Relaxed surfaces of HgMg2 (P6222)

Miller indices refer to the conventional cell with roughly a = 5.2 Å, c = 8.2 Å. A slab's termination, or an adsorbate's site, needn't be the most stable one. Unless it was free, the lattice is the bulk crystal's, which may come from another functional.

A (0001) slab (6 Hg and 12 Mg atoms), relaxed in r2SCAN with the first 6 atoms held:
18
Lattice="5.2529 0 0 -2.6264 4.5491 0 0 0 27.5201" pbc="T T F"
Mg 3.921 0.769 12.44
Hg 1.313 2.275 12.44
Mg -1.295 3.78 12.44
Mg 1.332 0.769 15.08
Hg -1.313 2.275 15.08
Mg 1.295 3.78 15.08
Hg -1.313 2.275 7.017
Mg 1.332 0.745 7.122
Mg 1.295 3.804 7.122
Hg 2.626 0 9.764
Mg 0 1.541 9.792
Mg 2.626 3.008 9.792
Mg 0 1.541 17.728
Mg 2.626 3.008 17.728
Hg 2.626 0 17.756
Mg 3.921 0.745 20.398
Mg -1.295 3.804 20.398
Hg 1.313 2.275 20.503

A (11-21) slab (15 Hg and 30 Mg atoms), relaxed in r2SCAN with the first 9 atoms held:
45
Lattice="9.0982 0 0 4.5491 8.3442 0 0 0 25.1578" pbc="T T F"
Mg 5.318 7.962 12.146
Mg 8.329 7.951 12.181
Hg 11.373 7.957 12.163
Mg 3.011 5.037 12.579
Mg 6.087 5.037 12.579
Hg 9.098 5.037 12.579
Hg 2.275 2.118 12.994
Mg 5.318 2.112 13.012
Mg 8.329 2.124 12.977
Mg 3.809 1.352 7.25
Mg 9.76 1.427 7.256
Mg 12.33 6.828 7.395
Mg 6.471 6.983 7.38
Hg 6.866 1.67 7.465
Mg 8.47 4.196 7.563
Hg 9.357 6.942 7.618
Hg 2.3 3.819 7.792
Mg 5.269 4.097 7.817
Mg 8.322 0.409 9.755
Hg 2.268 0.538 9.774
Mg 5.304 0.525 9.757
Mg 7.627 5.859 10.027
Mg 10.811 5.902 9.958
Hg 4.67 5.933 10.07
Mg 9.778 3.049 10.383
Mg 3.769 3.08 10.396
Hg 6.794 2.986 10.511
Hg 6.794 7.089 14.647
Mg 9.778 7.026 14.775
Mg 12.867 6.995 14.761
Hg 4.67 4.142 15.087
Mg 7.627 4.216 15.131
Mg 10.811 4.173 15.2
Mg 0.755 1.205 15.4
Hg 6.817 1.192 15.384
Mg 3.773 1.321 15.402
Mg 5.269 5.978 17.341
Hg 11.398 6.256 17.366
Hg 9.357 3.133 17.54
Mg 8.47 5.878 17.595
Hg 2.317 0.061 17.693
Mg 6.471 3.092 17.778
Mg 3.232 3.247 17.763
Mg 5.211 0.304 17.902
Mg 8.358 0.379 17.908

A (22-43) slab (27 Hg and 54 Mg atoms), relaxed in r2SCAN with the first 27 atoms held:
81
Lattice="9.0982 0 0 4.5491 17.6916 0 0 0 23.7594" pbc="T T F"
Mg 0.769 1.795 10.721
Mg 3.78 1.811 10.687
Hg 6.824 1.803 10.704
Mg 1.538 4.752 10.704
Hg 4.549 4.752 10.704
Mg 7.56 4.752 10.704
Mg 3.78 7.692 10.721
Hg 6.824 7.7 10.704
Mg 9.867 7.709 10.687
Mg 5.318 10.056 11.896
Mg 8.329 10.072 11.863
Hg 11.373 10.064 11.88
Mg 6.087 13.013 11.88
Hg 9.098 13.013 11.88
Mg 12.11 13.013 11.88
Mg 5.318 15.97 11.863
Mg 8.329 15.953 11.896
Hg 11.373 15.961 11.88
Mg 8.329 0.642 13.039
Mg 5.318 6.539 13.039
Hg 2.275 0.633 13.055
Mg 5.318 0.625 13.072
Mg 3.011 3.582 13.055
Mg 6.087 3.582 13.055
Hg 9.098 3.582 13.055
Hg 2.275 6.531 13.055
Mg 8.329 6.522 13.072
Mg 6.647 15.689 6.807
Mg 12.476 15.518 7.012
Mg 3.82 0.688 7.147
Mg 8.612 12.937 7.074
Mg 0.678 0.684 7.206
Hg 11.509 12.658 7.242
Mg 5.319 12.945 7.216
Hg 9.503 15.649 7.161
Hg 6.836 0.869 7.387
Mg 8.421 3.253 8.146
Mg 6.475 6.079 8.102
Hg 2.278 2.966 8.194
Mg 3.24 5.885 8.202
Mg 8.345 8.734 8.243
Mg 5.259 3.205 8.254
Mg 5.219 8.838 8.258
Hg 9.348 5.973 8.366
Hg 11.369 8.88 8.455
Hg 6.873 11.206 9.005
Mg 9.842 11.222 9.408
Mg 3.854 11.291 9.415
Mg 7.454 14.258 9.504
Mg 10.637 14.291 9.538
Hg 6.81 17.182 9.549
Mg 12.861 17.127 9.591
Mg 9.845 17.232 9.582
Hg 4.502 14.252 9.684
Hg 4.506 11.776 14.073
Hg 6.821 8.839 14.208
Mg 9.844 8.793 14.182
Mg 3.764 8.896 14.162
Mg 10.637 11.734 14.224
Mg 7.453 11.769 14.253
Mg 3.856 14.734 14.348
Mg 9.848 14.796 14.353
Hg 6.88 14.817 14.772
Hg 11.383 17.143 15.291
Hg 4.818 2.356 15.409
Mg 9.824 5.126 15.495
Mg 5.228 17.184 15.493
Mg 8.356 17.288 15.516
Mg 7.804 2.438 15.56
Mg 3.88 5.08 15.601
Hg 6.835 5.364 15.559
Mg 1.941 2.255 15.661
Hg 2.298 7.459 16.363
Mg 5.234 7.649 16.542
Mg 5.332 13.074 16.538
Hg 11.521 13.358 16.518
Mg 8.38 7.636 16.612
Hg 9.525 10.36 16.624
Mg 3.389 10.502 16.75
Mg 8.624 13.068 16.682
Mg 6.669 10.331 16.938
